Relaxed surfaces of WN18 (P-3)

Miller indices refer to the conventional cell with roughly a = 9.4 Å, c = 7.2 Å. A slab's termination, or an adsorbate's site, needn't be the most stable one. Unless it was free, the lattice is the bulk crystal's, which may come from another functional.

A (02-21) slab (108 N and 6 W atoms), relaxed in r2SCAN+rVV10 with the first 72 atoms held:
114
Lattice="9.2773 0 0 -4.6387 16.5974 0 0 0 29.851" pbc="T T F"
N 4.898 12.187 11.602
N 0.996 6.684 11.688
N 3.311 8.87 11.821
N 1.114 2.546 11.858
W 4.639 5.037 11.985
N -3.207 14.585 12.055
N 3.234 14.563 12.095
N 2.031 14.586 12.185
N 0.906 14.633 12.321
N 0.516 6.096 12.53
N 1.902 11.618 12.506
N 6.882 0.844 12.897
N 1.221 3.186 12.873
N 4.665 3.299 12.895
N -2.547 14.153 12.968
N 7.349 1.864 13.091
N 6.119 5.851 13.07
N 6.567 6.955 13.245
N 7.797 2.968 13.266
N -0.026 5.52 13.441
N 7.034 7.975 13.438
N 2.547 11.264 13.368
N 3.417 5.633 13.463
N 4.122 2.723 13.806
N -1.902 13.798 13.83
N -0.906 10.783 14.015
N -2.031 10.831 14.15
N 6.044 10.853 14.24
N 3.207 10.831 14.28
W 0 3.782 14.351
N 1.067 8.311 14.4
N 3.524 6.273 14.477
N -3.311 16.546 14.515
N 3.643 2.134 14.647
N 4.379 13.229 14.734
N 0.813 0.929 14.78
N 0.259 1.944 15.117
N 3.825 14.244 15.071
N 0.996 13.038 15.204
N 3.311 15.224 15.336
N 1.114 8.9 15.374
N 3.571 6.862 15.451
W 4.639 11.391 15.5
N 1.431 4.342 15.571
N 7.872 4.32 15.611
N 6.669 4.342 15.701
N 5.545 4.39 15.836
N 6.541 1.375 16.021
N 0.516 12.45 16.045
N 6.882 7.198 16.413
N 1.221 9.54 16.388
N 4.665 9.653 16.41
N 2.092 3.909 16.483
N -1.928 8.218 16.606
N -3.158 12.205 16.585
N -1.481 9.322 16.781
N -2.711 13.309 16.76
N 7.185 1.02 16.883
N -0.026 11.874 16.956
N 3.417 11.987 16.978
N -2.244 14.329 16.954
N 2.737 3.555 17.345
N 4.122 9.077 17.321
N 3.733 0.54 17.53
N 2.608 0.587 17.665
N 1.405 0.61 17.756
N 7.846 0.587 17.796
W 0 10.136 17.866
N 1.328 6.303 18.03
N 3.524 12.627 17.993
N -0.259 2.985 18.249
N 3.643 8.489 18.163
N -3.538 12.722 7.163
N 0.998 0.226 8.127
N -3.489 13.088 8.238
N 2.056 5.249 8.881
N -4.145 16.291 8.991
N 2.378 11.054 9.307
N -3.387 13.469 9.38
N 2.779 12.094 9.529
N 3.169 13.218 9.74
N 2.637 4.896 9.787
N 4.565 15.772 9.926
N -0.906 4.496 10.464
N 7.245 4.516 10.612
N 6.045 4.502 10.713
N 3.228 4.466 10.753
W 4.634 14.028 10.835
N 1.069 1.958 10.884
N 6.112 10.259 11.055
N 4.374 6.869 11.221
N 5.529 11.207 11.296
N 3.823 7.89 11.55
N 0.815 7.282 18.301
N -0.89 3.966 18.555
N 0.265 8.304 18.63
N 7.804 4.914 18.796
W 0.005 1.145 19.016
N 3.57 13.214 18.967
N -1.406 10.67 19.138
N 1.41 10.707 19.098
N -2.607 10.657 19.239
N 5.544 10.677 19.387
N 4.712 15.999 19.925
N 1.469 1.955 20.111
N 2.002 10.277 20.064
N 1.86 3.079 20.322
N 8.025 1.704 20.471
N 2.261 4.119 20.544
N 4.145 15.48 20.859
N 2.583 9.924 20.97
N 8.127 2.085 21.613
N 3.641 14.947 21.724
N 8.177 2.451 22.688

A (02-21) slab (108 N and 6 W atoms), relaxed in r2SCAN+rVV10 with the first 74 atoms held:
114
Lattice="9.2773 0 0 -4.6387 16.5974 0 0 0 30.1254" pbc="T T F"
N 6.567 0.601 11.624
N 3.158 13.211 11.646
N 2.547 4.909 11.747
N 7.034 1.621 11.818
N 4.612 15.763 11.821
N -1.221 15.877 11.842
N -0.516 12.966 12.185
N -0.906 4.429 12.395
N 7.247 4.477 12.53
N 6.044 4.499 12.62
N 3.207 4.477 12.66
W 4.639 14.025 12.731
N 1.067 1.957 12.78
N 5.966 10.192 12.895
N -1.114 16.516 12.857
N -0.996 12.378 13.027
N 4.379 6.875 13.113
N 5.452 11.173 13.16
N 3.825 7.89 13.45
N 4.898 12.187 13.497
N 0.996 6.684 13.583
N 3.311 8.87 13.716
N 3.571 0.508 13.83
N 1.114 2.546 13.753
W 4.639 5.037 13.879
N -3.207 14.585 13.95
N 3.234 14.563 13.99
N 2.031 14.586 14.08
N 0.906 14.633 14.215
N 0.516 6.096 14.425
N 1.902 11.618 14.4
N 6.882 0.844 14.792
N 1.221 3.186 14.768
N 4.665 3.299 14.789
N -2.547 14.153 14.863
N 7.349 1.864 14.986
N 6.119 5.851 14.964
N 6.567 6.955 15.139
N 7.797 2.968 15.161
N -0.026 5.52 15.336
N 7.034 7.975 15.333
N 2.547 11.264 15.263
N 3.417 5.633 15.358
N 4.122 2.723 15.7
N -1.902 13.798 15.725
N -0.906 10.783 15.91
N -2.031 10.831 16.045
N 6.044 10.853 16.135
W 0 3.782 16.246
N 3.207 10.831 16.175
N 1.067 8.311 16.295
N 3.524 6.273 16.372
N -3.311 16.546 16.41
N 3.643 2.134 16.542
N 4.379 13.229 16.628
N 0.813 0.929 16.675
N 0.259 1.944 17.012
N 3.825 14.244 16.965
N 0.996 13.038 17.098
N 3.311 15.224 17.231
N 3.571 6.862 17.345
N 1.114 8.9 17.268
W 4.639 11.391 17.395
N 1.431 4.342 17.465
N 7.872 4.32 17.505
N 6.669 4.342 17.595
N 5.545 4.39 17.731
N 0.516 12.45 17.94
N 6.882 7.198 18.307
N 1.221 9.54 18.283
N 4.665 9.653 18.305
N 2.092 3.909 18.378
N -1.928 8.218 18.501
N -3.158 12.205 18.48
N -2.575 15.515 7.251
N -2.005 15.158 8.162
N 3.722 14.773 8.849
N 2.596 14.773 8.995
N -1.424 14.725 9.132
N 1.395 14.743 9.095
N 5.682 12.256 9.237
N 4.397 0.513 9.582
N 3.912 1.565 9.916
N 1.002 0.337 10.076
N 3.465 2.577 10.183
N -3.532 12.819 10.224
W -0.011 15.286 10.366
N 1.905 5.266 10.885
N -4.118 16.343 10.916
N 2.241 11.09 11.255
N -3.41 13.43 11.258
N 0.021 13.544 11.272
N 2.709 12.106 11.459
N 1.48 16.093 11.454
N -1.48 9.323 18.672
N -2.709 13.31 18.666
N -0.021 11.872 18.853
N 3.41 11.986 18.868
N -2.241 14.327 18.871
N 2.734 3.553 19.24
N 4.118 9.073 19.21
W 0.011 10.13 19.76
N 1.174 6.242 19.943
N 3.532 12.597 19.901
N 3.637 8.482 20.05
N 0.727 7.253 20.209
N 0.242 8.306 20.543
N 3.595 13.16 20.888
N -1.395 10.673 21.03
N 1.424 10.691 20.993
N -2.596 10.643 21.131
N 5.555 10.643 21.276
N 2.005 10.258 21.964
N 2.575 9.901 22.875

A (10-12) slab (144 N and 8 W atoms), relaxed in r2SCAN+rVV10 with the first 106 atoms held:
152
Lattice="9.2773 0 0 0 17.6334 0 0 0 32.2704" pbc="T T F"
N 8.056 6.456 11.583
N 4.612 6.468 11.697
N 3.311 1.033 11.798
N 0.259 11.83 11.818
N 7.349 13.843 12.062
N 1.067 16.05 12.147
W 0 7.881 12.297
N 6.541 10.884 12.312
N 0.906 3.99 12.63
N 7.185 9.996 12.596
N 7.034 16.981 12.559
N 2.031 4.121 12.689
N 3.234 4.209 12.718
N 6.07 4.251 12.7
N 3.825 1.218 12.797
N 1.405 9.093 12.935
N 0.813 12.084 12.856
N 7.846 9.051 12.954
N 2.608 9.181 12.964
N 3.733 9.312 13.023
N 6.731 3.306 13.057
N 6.882 13.954 13.094
N 7.375 2.418 13.341
W 4.639 5.421 13.356
N 3.571 14.886 13.506
N 6.567 17.092 13.592
N 4.379 1.472 13.835
N 1.328 12.27 13.855
N 0.996 0.988 13.987
N 0.026 6.834 13.956
N 5.86 6.846 14.07
N 3.524 15.808 14.172
N 3.158 6.437 14.255
N 0.516 0.101 14.505
N 8.761 5.879 14.456
N 6.119 17.177 14.707
N 5.753 7.806 14.79
N 3.417 16.768 14.892
N 8.281 4.993 14.975
N 9.251 16.78 15.006
N 4.898 4.509 15.126
N 7.95 11.345 15.107
N 2.711 6.522 15.37
N 5.706 8.728 15.455
W 4.639 0.56 15.605
N 1.902 3.563 15.621
N 2.547 2.674 15.905
N 2.395 9.66 15.868
N 5.545 14.302 15.939
N 6.669 14.433 15.998
N 7.872 14.521 16.027
N 1.431 14.563 16.008
N 8.464 11.53 16.105
N 6.044 1.772 16.243
N 5.452 4.763 16.165
N 3.207 1.73 16.262
N 7.247 1.859 16.273
N 8.371 1.99 16.331
N 2.244 6.633 16.403
N 2.092 13.618 16.366
N 2.737 12.73 16.65
W 0 15.733 16.665
N 8.21 7.564 16.815
N 1.928 9.771 16.9
N 9.018 11.784 17.144
N 5.966 4.948 17.164
N 5.635 11.3 17.296
N 4.665 17.146 17.264
N 1.221 17.158 17.379
N 8.163 8.487 17.48
N 7.797 16.749 17.564
N 5.155 10.413 17.814
N 4.122 16.191 17.765
N 1.481 9.856 18.015
N 1.114 0.484 18.099
N 8.056 9.446 18.2
N 4.612 9.459 18.315
N 3.643 15.305 18.283
N 3.311 4.023 18.415
N 0.259 14.821 18.435
N 7.349 16.834 18.679
N 1.067 1.407 18.764
W 0 10.872 18.914
N 6.541 13.874 18.929
N 7.034 2.338 19.176
N 0.906 6.981 19.248
N 7.185 12.986 19.213
N 2.031 7.112 19.306
N 3.234 7.2 19.336
N 6.07 7.241 19.317
N 3.825 4.208 19.414
N 0.813 15.075 19.474
N 7.846 12.042 19.571
N 1.405 12.083 19.552
N 2.608 12.171 19.581
N 3.733 12.302 19.64
N 6.731 6.297 19.674
N 6.882 16.945 19.711
N 7.375 5.409 19.958
W 4.639 8.411 19.974
N 3.571 0.243 20.124
N 6.567 2.449 20.209
N 4.379 4.462 20.453
N 1.328 15.26 20.472
N 0.026 9.824 20.573
N 5.86 9.837 20.687
N 0.969 15.789 7.598
N 0.492 14.849 8.013
N 9.232 13.839 8.411
N 8.01 8.403 8.465
N 5.529 11.521 9.22
N 2.442 6.732 9.273
N 6.658 11.564 9.314
N 1.438 11.6 9.382
N 7.865 11.565 9.39
N 8.504 8.567 9.477
N 2.129 10.687 9.762
N 2.797 9.823 10.072
W 0 12.762 10.053
N 8.2 4.574 10.193
N 1.954 6.809 10.299
N 9.04 8.799 10.533
N 5.642 8.283 10.638
N 1.242 14.166 10.765
N 8.158 5.496 10.859
N 7.806 13.77 10.95
N 5.16 7.408 11.175
N 1.482 6.857 11.409
N 1.129 15.133 11.477
N 3.51 1.16 20.794
N 3.157 9.436 20.862
N 8.756 8.885 21.095
N 6.11 2.523 21.321
N 5.758 10.797 21.411
N 3.397 2.127 21.505
N 8.274 8.01 21.632
N 4.876 7.494 21.737
N 2.684 9.484 21.971
N 5.716 11.718 22.077
W 4.639 3.531 22.217
N 1.842 6.469 22.198
N 2.509 5.605 22.509
N 5.412 7.726 22.794
N 3.2 4.693 22.889
N 6.051 4.727 22.881
N 7.258 4.728 22.956
N 8.387 4.771 23.05
N 2.197 9.56 22.997
N 5.906 7.89 23.805
N 4.684 2.453 23.859
N 4.147 1.444 24.257
N 3.669 0.503 24.673

A (2-1-11) slab (108 N and 6 W atoms), relaxed in r2SCAN+rVV10 with the first 66 atoms held:
114
Lattice="11.7813 0 0 0.823 11.7525 0 0 0 30.2216" pbc="T T F"
N 6.678 10.126 11.607
N 7.682 2.078 11.818
N 10.817 7.513 11.813
N 7.242 11.173 11.796
N 12.186 9.834 12.074
N 0.705 1.586 12.242
N 4.163 1.464 12.284
N 9.831 7.971 12.336
N 9.555 4.524 12.461
N 8.88 8.351 12.822
N 1.775 7.605 12.884
N 10.568 4.694 12.952
N 9.653 11.512 12.98
N 12.482 10.378 13.106
N 0.945 2.141 13.206
N 3.774 1.008 13.332
N 11.652 4.915 13.428
N 2.859 7.826 13.36
N 4.548 4.169 13.491
N 3.872 7.995 13.851
N 3.596 4.549 13.976
N 9.264 11.056 14.028
N 0.941 10.934 14.071
N 1.241 2.686 14.239
N 6.186 1.346 14.516
N 2.61 5.007 14.499
N 5.745 10.442 14.494
N 6.749 2.394 14.705
N 7.32 3.369 14.843
N 6.227 9.419 14.918
N 11.235 8.259 14.957
N 8.953 10.635 15.033
W 4.461 0.498 15.098
W 0.838 4.443 15.124
N 8.95 6.058 15.188
N 11.676 7.274 15.304
N 6.668 8.434 15.264
N 9.76 1.571 15.379
N 10.331 2.547 15.516
N 10.894 3.594 15.705
N 12.158 6.252 15.727
N 3.512 11.686 15.723
N 4.058 2.255 15.983
N 1.702 0.392 16.245
N 8.639 5.637 16.194
N 5.181 5.759 16.151
N 2.249 8.698 16.37
N 0.751 0.771 16.731
N 5.428 0.026 16.793
N 1.524 3.932 16.889
N 3.262 8.868 16.862
N 4.353 2.799 17.016
N 5.421 6.315 17.115
N 8.25 5.182 17.242
N 6.512 0.246 17.269
N 4.346 9.088 17.337
N 9.023 8.343 17.4
N 7.525 0.416 17.76
N 1.136 3.477 17.937
N 8.072 8.722 17.885
N 4.594 3.355 17.98
N 5.717 6.859 18.148
N 9.398 2.862 18.403
N 10.661 5.52 18.425
N 7.086 9.18 18.408
N 11.225 6.567 18.614
N 0.978 9.178 7.309
N 9.27 9.56 8.074
N 12.386 8.871 8.333
N 5.125 0.221 8.521
N 6.115 0.468 9.023
N 9.307 9.928 9.151
N 11.93 8.544 9.406
N 7.176 0.762 9.523
N 12.568 11.711 9.453
N 10.834 0.372 9.989
N 9.363 10.274 10.307
N 9.896 0.864 10.567
N 1.282 6.269 10.577
N 2.532 8.922 10.607
N 3.096 9.971 10.788
N 6.833 4.071 10.924
N 3.659 10.948 10.933
N 1.791 5.265 11.005
W 8.127 0.278 11.216
W 0.812 8.085 11.188
N 4.474 1.883 11.279
N 7.243 3.098 11.332
N 2.255 4.289 11.354
N 6.112 9.148 11.468
N 11.791 7.545 18.753
N 3.043 0.652 18.867
N 9.837 1.842 18.89
N 0.825 3.057 18.943
W 8.953 4.663 19.006
W 5.31 8.608 19.034
N 4.331 11.428 19.217
N 10.247 0.87 19.297
N 2.463 5.745 19.289
N 3.026 6.722 19.433
N 3.589 7.771 19.615
N 4.84 10.424 19.644
N 7.184 4.076 19.655
N 8.54 6.419 19.915
N 6.246 4.568 20.232
N 9.904 4.179 20.698
N 5.335 4.982 20.769
N 5.973 8.149 20.815
N 8.596 6.765 21.071
N 10.965 4.472 21.199
N 11.955 4.719 21.7
N 5.517 7.822 21.889
N 8.633 7.133 22.147
N 5.144 7.515 22.913

A (11-21) slab (108 N and 6 W atoms), relaxed in r2SCAN+rVV10 with the first 68 atoms held:
114
Lattice="11.7813 0 0 0.823 11.7525 0 0 0 30.0953" pbc="T T F"
N 1.739 0.093 11.573
N 4.313 1.51 11.728
N 9.974 4.215 11.711
N 1.562 11.181 11.672
N 12.367 10.603 11.77
N 3.517 7.665 11.989
N 9.628 9.048 12.055
N 7.824 0.209 12.204
N 9.415 5.165 12.202
N 6.559 8.403 12.588
N 4.779 2.038 12.708
N 8.841 6.027 12.664
N 10.447 8.546 12.656
N 0.426 2.971 12.939
N 4.69 10.937 13.04
N 7.092 0.049 13.146
N 11.356 8.015 13.247
N 1.334 2.44 13.53
N 2.94 4.958 13.522
N 7.003 8.947 13.478
N 5.223 2.582 13.598
N 2.367 5.82 13.984
N 3.957 10.776 13.982
N 2.154 1.937 14.131
N 8.264 3.321 14.197
N 11.195 0.382 14.416
N 1.808 6.77 14.476
N 7.469 9.475 14.458
N 11.043 11.556 14.514
N 10.043 10.893 14.613
N 11.238 5.443 14.672
N 8.061 2.357 14.768
N 3.312 10.618 14.907
W 11.796 7.337 15.035
W 8.114 11.227 15.06
N 4.816 7.947 15.188
N 11.026 4.455 15.328
N 7.849 1.369 15.424
N 9.867 7.672 15.482
N 5.498 0.042 15.62
N 8.867 7.008 15.581
N 0.66 9.089 15.637
N 7.892 6.43 15.679
N 10.823 3.491 15.898
N 5.152 4.875 15.965
N 4.939 0.992 16.111
N 4.171 7.789 16.113
N 2.083 4.23 16.497
N 4.365 1.853 16.573
N 5.971 4.372 16.566
N 1.126 9.617 16.617
N 8.554 10.55 16.848
N 11.995 6.763 16.949
N 3.439 7.628 17.056
N 6.88 3.841 17.156
N 10.246 0.785 17.431
N 2.527 4.774 17.387
N 9.463 10.019 17.439
N 1.57 10.161 17.507
N 9.672 1.647 17.893
N 11.263 6.603 17.892
N 10.282 9.516 18.04
N 4.611 10.9 18.106
N 7.543 7.962 18.326
N 9.113 2.597 18.385
N 2.993 5.302 18.367
N 6.567 7.383 18.423
N 5.567 6.719 18.522
N 1.167 4.533 7.393
N 1.417 1.308 8.151
N 0.5 4.392 8.303
N 10.02 1.053 8.637
N 2.277 0.87 8.747
N 11.54 4.25 9.247
N 3.228 0.411 9.331
N 10.538 1.496 9.541
N 7.369 9.173 9.478
N 6.818 10.016 9.997
N 0.764 7.532 10.288
N 11.091 1.919 10.532
N 3.91 4.512 10.493
N 2.922 3.956 10.586
N 6.282 10.947 10.556
N 1.905 3.313 10.68
N 3.937 9.614 10.76
N 0.655 6.555 10.865
W 11.77 3.653 11.145
W 4.494 11.5 11.13
N 8.465 0.371 11.278
N 3.723 8.622 11.411
N 0.554 5.55 11.523
N 6.752 1.262 18.572
N 4.406 9.942 18.685
N 10.621 6.441 18.818
W 7.317 3.159 18.951
W 3.635 7.065 18.966
N 6.65 0.257 19.231
N 4.191 8.951 19.335
N 5.4 3.499 19.415
N 4.383 2.855 19.509
N 1.847 7.618 19.54
N 3.395 2.3 19.603
N 7.995 4.893 19.563
N 7.365 11.032 19.807
N 1.31 8.548 20.099
N 8.549 5.316 20.555
N 0.76 9.392 20.617
N 7.546 2.562 20.849
N 4.077 6.401 20.765
N 5.028 5.942 21.349
N 9.067 5.759 21.459
N 6.806 2.42 21.792
N 5.889 5.504 21.945
N 6.139 2.279 22.702

A (11-20) slab (108 N and 6 W atoms), relaxed in r2SCAN+rVV10 with the first 70 atoms held:
114
Lattice="7.2616 0 0 0 16.0688 0 0 0 31.4826" pbc="T T F"
N 6.094 10.677 11.619
N 2.265 15.147 11.916
N 5.987 6.361 12.009
N 5.987 9.656 12.099
N 3.251 11.241 12.17
N 2.265 11.808 12.217
N 1.214 12.386 12.324
N 3.251 15.39 12.43
N 1.104 1.836 12.507
N 6.157 14.187 12.534
N 6.048 3.234 12.583
N 4.997 2.852 13.031
N 1.274 7.982 13.005
N 6.094 6.266 13.133
N 6.094 15.195 13.194
N 3.251 5.507 13.346
N 4.011 2.528 13.498
N 1.167 8.909 13.649
N 1.167 1.768 13.711
N 5.987 0.052 13.839
N 2.265 5.183 13.813
N 1.214 4.801 14.26
N 6.157 6.198 14.336
N 1.104 9.917 14.31
N 4.011 8.714 14.414
N 6.048 11.717 14.52
N 4.997 12.295 14.627
N 4.011 12.862 14.674
N 1.274 14.447 14.745
N 1.274 1.673 14.835
N 4.997 8.956 14.928
N 1.167 13.426 15.225
N 6.048 9.152 15.482
N 6.157 3.719 15.715
W 7.238 5.356 15.741
W 0.024 10.713 15.741
N 1.104 12.35 15.768
N 1.214 6.916 16.001
N 6.094 2.643 16.258
N 2.265 7.113 16.555
N 5.987 14.396 16.647
N 5.987 1.621 16.737
N 3.251 3.207 16.809
N 2.265 3.774 16.856
N 1.214 4.352 16.963
N 3.251 7.355 17.069
N 1.104 9.871 17.146
N 6.157 6.152 17.173
N 6.048 11.268 17.222
N 1.274 16.017 17.643
N 4.997 10.886 17.669
N 6.094 7.16 17.833
N 6.094 14.3 17.772
N 3.251 13.541 17.985
N 4.011 10.562 18.136
N 1.167 0.874 18.288
N 1.167 9.803 18.349
N 5.987 8.086 18.478
N 2.265 13.217 18.452
N 1.104 1.882 18.949
N 1.214 12.835 18.899
N 6.157 14.232 18.975
N 4.011 0.679 19.052
N 6.048 3.683 19.159
N 4.997 4.261 19.266
N 4.011 4.827 19.313
N 1.274 6.413 19.384
N 1.274 9.708 19.474
N 4.997 0.922 19.566
N 1.167 5.392 19.864
N 6.01 14.214 7.348
N 1.2 0.001 8.315
N 6.105 14.194 8.475
N 3.273 13.422 8.745
N 1.134 0.917 8.983
N 2.264 13.136 9.187
N 4.099 0.667 9.642
N 1.191 12.799 9.62
N 1.117 1.909 9.668
N 6.16 14.21 9.685
N 6.064 3.67 9.86
N 4.977 4.185 9.929
N 3.956 4.688 9.947
N 1.242 6.373 9.986
N 5.051 0.912 10.219
N 1.149 5.38 10.52
N 6.059 1.114 10.846
W 0.031 2.693 11.107
N 1.092 4.332 11.124
N 6.149 11.753 11.079
W 7.234 13.391 11.097
N 1.22 14.943 11.351
N 6.041 1.126 20.132
W 0.028 2.678 20.385
N 1.113 4.316 20.403
N 6.17 11.737 20.358
W 7.231 13.376 20.376
N 1.202 14.955 20.637
N 6.113 10.689 20.962
N 2.21 15.157 21.263
N 6.019 9.696 21.496
N 3.305 11.381 21.536
N 2.285 11.883 21.554
N 1.198 12.399 21.622
N 1.102 1.859 21.797
N 6.145 14.16 21.815
N 3.162 15.401 21.84
N 6.07 3.27 21.862
N 4.997 2.933 22.295
N 6.127 15.152 22.5
N 3.989 2.647 22.738
N 1.157 1.875 23.007
N 6.061 -0.001 23.167
N 1.251 1.855 24.135

A (12-30) slab (144 N and 8 W atoms), relaxed in r2SCAN+rVV10 with the first 96 atoms held:
152
Lattice="7.2616 0 0 0 24.5456 0 0 0 30.5484" pbc="T T F"
N 2.265 0.125 11.692
N 1.104 2.946 11.752
N 4.011 14.182 11.795
N 3.251 6.708 11.882
N 6.048 13.029 11.86
N 4.997 13.616 11.856
N 1.104 11.221 11.995
N 4.997 4.041 12.073
N 3.251 0.461 12.151
N 1.167 14.84 12.23
N 6.094 20.225 12.245
N 4.011 10.059 12.324
N 2.265 6.478 12.402
N 6.157 23.844 12.48
N 4.011 3.811 12.593
N 2.265 21.449 12.619
N 1.214 22.037 12.615
N 6.157 7.574 12.723
N 3.251 20.883 12.679
N 4.997 10.394 12.783
N 6.094 0.413 12.939
N 1.167 3.106 12.946
N 1.214 6.188 12.913
N 5.987 19.313 12.909
N 1.104 13.886 12.966
W 0.024 12.273 13.25
N 6.048 10.692 13.29
N 5.987 1.445 13.396
N 5.987 16.061 13.443
N 1.274 3.225 14.068
N 1.274 17.841 14.115
N 1.214 8.594 14.222
W 7.238 7.013 14.262
N 6.157 5.4 14.545
N 6.048 13.098 14.599
N 6.094 16.18 14.566
N 1.167 18.872 14.573
N 1.274 24.518 14.602
N 2.265 8.892 14.729
N 1.104 11.712 14.788
N 4.011 22.948 14.832
N 3.251 15.474 14.918
N 6.048 21.795 14.897
N 4.997 22.383 14.893
N 1.104 19.987 15.031
N 4.997 12.808 15.11
N 3.251 9.227 15.188
N 6.094 4.446 15.282
N 1.167 23.606 15.267
N 2.265 15.244 15.438
N 4.011 18.825 15.36
N 6.157 8.065 15.517
N 4.011 12.578 15.63
N 3.251 5.104 15.716
N 2.265 5.669 15.655
N 1.214 6.257 15.651
N 6.157 16.34 15.76
N 4.997 19.16 15.82
N 5.987 3.534 15.946
N 1.214 14.954 15.95
N 6.094 9.18 15.975
N 1.167 11.872 15.983
N 1.104 22.652 16.003
N 6.048 19.458 16.327
W 0.024 21.039 16.286
N 5.987 10.211 16.433
N 5.987 0.281 16.48
N 1.274 11.991 17.105
N 1.274 2.062 17.152
W 7.238 15.779 17.299
N 1.214 17.36 17.259
N 6.094 0.4 17.602
N 1.167 3.093 17.61
N 1.274 8.739 17.639
N 6.157 14.166 17.582
N 6.048 21.864 17.636
N 2.265 17.658 17.766
N 1.104 20.478 17.825
N 6.048 6.016 17.934
N 4.997 6.603 17.93
N 4.011 7.169 17.869
N 3.251 24.241 17.955
N 1.104 4.208 18.068
N 4.997 21.574 18.147
N 3.251 17.993 18.225
N 1.167 7.827 18.303
N 6.094 13.212 18.318
N 4.011 3.046 18.397
N 2.265 24.011 18.475
N 6.157 16.831 18.554
N 2.265 14.436 18.692
N 1.214 15.024 18.688
N 4.011 21.344 18.667
N 6.157 0.561 18.797
N 3.251 13.87 18.753
N 4.997 3.381 18.856
N 6.01 22.899 7.382
N 1.205 0.35 7.984
N 1.236 6.916 8.406
N 1.138 1.374 8.467
N 6.104 23.09 8.493
N 3.959 5.26 8.69
N 6.066 4.241 8.799
N 4.979 4.762 8.768
N 3.276 22.371 8.909
N 1.12 2.478 8.952
N 1.144 6.047 9.124
N 4.101 1.257 9.155
N 2.266 22.178 9.395
N 5.052 1.606 9.677
N 6.159 23.331 9.679
N 1.089 5.135 9.921
N 1.19 21.933 9.88
W 0.03 3.521 10.213
N 6.06 1.921 10.256
N 5.953 7.311 10.408
N 1.217 9.099 11.017
W 7.233 22.791 11.22
N 1.22 24.363 11.176
N 6.078 7.419 11.53
N 1.135 10.121 11.503
N 6.149 21.18 11.512
N 6.042 4.336 11.554
N 1.269 15.75 11.563
N 1.113 6.872 19.037
N 5.992 12.302 18.985
N 6.127 17.931 19.045
N 1.183 20.633 19.019
N 1.219 23.716 18.995
W 0.028 5.261 19.329
N 6.041 3.689 19.372
N 6.044 18.953 19.532
N 1.308 20.741 20.141
N 1.202 1.586 20.293
W 7.231 24.531 20.335
N 6.173 22.917 20.628
N 6.071 6.119 20.668
N 2.21 1.901 20.871
N 1.102 4.721 20.869
N 4.996 5.874 21.154
N 3.161 2.249 21.393
N 6.117 22.005 21.424
N 6.142 1.028 21.596
N 3.986 5.681 21.64
N 1.196 23.811 21.749
N 2.282 23.29 21.78
N 3.302 22.792 21.858
N 6.124 2.132 22.081
N 1.157 4.962 22.055
N 6.026 21.136 22.142
N 6.056 3.157 22.564
N 1.252 5.153 23.167
